Relaxed point defects in In2PdLi (Fm-3m)

Each is one defect in a periodic cell, named by the atoms that it adds and removes. Nearby atoms may have rearranged, and its site needn't be the most stable one. Unless it was free, the lattice is the bulk crystal's, which may come from another functional.

One interstitial H atom (HIn16Li8Pd8), relaxed in r2SCAN+rVV10 with the lattice free:
33
Lattice="6.4687 0.0127 -6.7228 -6.4814 -6.4814 0 -6.4561 6.4561 0" pbc="T T T"
In -1.606 -4.845 -5.07
In -4.842 -1.609 -5.07
In -1.63 -1.633 -5.146
In 1.612 1.609 -5.079
In -1.596 4.857 -5.071
In 1.645 -1.578 -5.05
In -1.575 1.642 -5.05
In -4.918 1.535 -4.829
Pd -6.485 -3.16 -3.366
Li -3.208 -3.211 -3.41
Pd -0.016 -3.147 -3.396
Li -0.096 -0.099 -3.445
Pd -9.613 -0.032 -3.366
Pd -3.144 -0.019 -3.396
Li -3.195 3.258 -3.352
Li -6.565 -0.111 -3.317
In -4.931 -4.934 -1.932
In -4.824 -1.591 -1.712
In -1.609 -1.612 -1.691
In -8.044 1.629 -1.712
In -4.857 1.596 -1.683
In -1.593 1.623 -1.691
In -4.83 4.86 -1.691
In -8.099 -1.646 -1.616
H -4.385 -4.387 -0.02
Li -6.333 -3.31 -0.019
Pd -3.187 -3.19 -0.02
Pd -6.472 -0.019 -0.019
Li -3.21 0.006 -0.019
Pd -0.013 -0.016 -0.02
Li -9.763 0.12 -0.019
Li -6.447 3.243 -0.019
Pd -3.254 3.2 -0.019
